Relaxed surfaces of TiO2 (I4/mmm)

Miller indices refer to the conventional cell with roughly a = 8.6 Å, c = 3.8 Å. A slab's termination, or an adsorbate's site, needn't be the most stable one. Unless it was free, the lattice is the bulk crystal's, which may come from another functional.

A (110) slab (16 O and 8 Ti atoms), relaxed in r2SCAN:
24
Lattice="3.762 0 0 1.881 6.1504 0 0 0 25.1409" pbc="T T F"
O 1.881 0 7.272
O 3.762 2.255 7.336
O 1.881 3.896 7.336
Ti 1.881 1.808 7.69
Ti 3.762 4.343 7.69
O 1.881 1.851 9.48
O 3.762 4.299 9.48
Ti 1.881 1.783 11.279
Ti 3.762 4.368 11.279
O 1.881 0 11.515
O 3.762 2.156 11.624
O 1.881 3.995 11.624
O 1.881 2.156 13.517
O 3.762 3.995 13.517
O 0 0 13.626
Ti 3.762 1.783 13.862
Ti 1.881 4.368 13.862
O 3.762 1.851 15.661
O 1.881 4.299 15.661
Ti 3.762 1.808 17.451
Ti 1.881 4.343 17.451
O 1.881 2.255 17.805
O 3.762 3.896 17.805
O 0 0 17.869
